Relaxed structures: bilayer CrPSe4

The layers stand free in vacuum.

One layer alone (2 Cr, 2 P and 8 Se atoms), relaxed in r2SCAN+rVV10:
12
Lattice="6.9052 0.074 0 -4.2329 6.2936 0 0 0 25.92" pbc="T T F"
Se 4.645 0.924 14.234
Se 2.607 3.954 14.234
Se 1.105 0.743 14.887
P 2.969 1.997 15.132
Se -0.774 4.049 15.199
Cr -0.915 1.699 16.184
Cr -3.004 4.806 16.184
Se 3.761 2.53 17.168
P 0.018 4.582 17.235
Se 1.882 5.836 17.48
Se 0.379 2.625 18.133
Se -1.659 5.655 18.133
